Relaxed structures: Fd-3m MgAl2O4(100) on Fm-3m NiO(100)

1 cell of MgAl2O4(100) on 2 of NiO(100), with [01-1] along [01-1]; the film is strained by +3.0% and +2.8% in the plane and −3.2% along its normal. The learned potential PET-MAD placed the film on the substrate, for up to three pairs of terminations. DFT then relaxed up to 6 Å on each side of the interface, with the rest of the substrate held and the rest of the film rigid, and the same atoms of each slab alone.

The strained slab of Fd-3m MgAl2O4(100) alone (18 Al, 9 Mg and 36 O atoms), relaxed in r2SCAN+rVV10:
63
Lattice="0 5.8625 0 -5.8727 0 0 0 0 32" pbc="T T F"
O -3.335 5.84 6.808
O -4.667 2.922 7.337
Al -4.074 4.508 7.425
Mg -3.221 1.505 7.896
Al -5.75 2.966 9.047
O -1.071 4.446 9.025
O -1.253 1.532 9.102
O -4.485 4.641 9.164
O -4.583 1.439 9.326
Al -0.015 0.051 9.356
Mg -2.734 4.542 10.129
O -5.83 2.837 11.01
O -0.035 0.297 11.148
Al -4.364 1.574 11.142
Al -1.45 1.614 11.101
O -2.883 0.312 11.205
O -2.89 2.877 11.175
Mg -5.825 4.465 12.113
O -4.172 1.594 13.011
O -1.611 1.595 13.01
Al -2.891 0.129 13.079
Al -2.892 3.06 13.079
O -4.172 4.526 13.146
O -1.611 4.525 13.147
Mg -5.828 1.594 14.052
O -2.891 3.247 14.962
Al -4.36 4.525 15.028
Al -1.423 4.526 15.029
O -2.892 5.804 14.961
O -5.828 3.247 15.096
O -5.827 5.804 15.096
Mg -2.892 1.594 16.006
O -4.547 4.526 16.91
O -1.236 4.525 16.911
Al -5.828 0.128 16.979
O -4.548 1.594 17.047
O -1.235 1.595 17.046
Al -5.828 3.06 16.979
Mg -2.892 4.525 17.952
O -5.827 0.316 18.862
Al -4.36 1.594 18.929
Al -1.423 1.594 18.928
O -5.828 2.872 18.861
O -2.892 0.316 18.996
O -2.891 2.873 18.997
Mg -0.014 4.522 19.895
O -4.173 1.584 20.799
O -1.607 1.591 20.828
Al -2.869 0.155 20.901
Al -2.911 3.068 20.861
O -4.191 4.612 20.856
O -1.646 4.528 20.994
Mg -5.812 1.437 21.861
O -3.046 3.287 22.677
Al -4.436 4.587 22.651
O -5.707 3.184 22.834
O -2.951 5.821 22.913
Al -1.513 4.442 22.956
O -0.037 5.644 22.976
Mg -2.981 1.9 24.079
Al -5.843 2.736 24.562
O -1.564 3.31 24.666
O -4.503 2.008 25.185
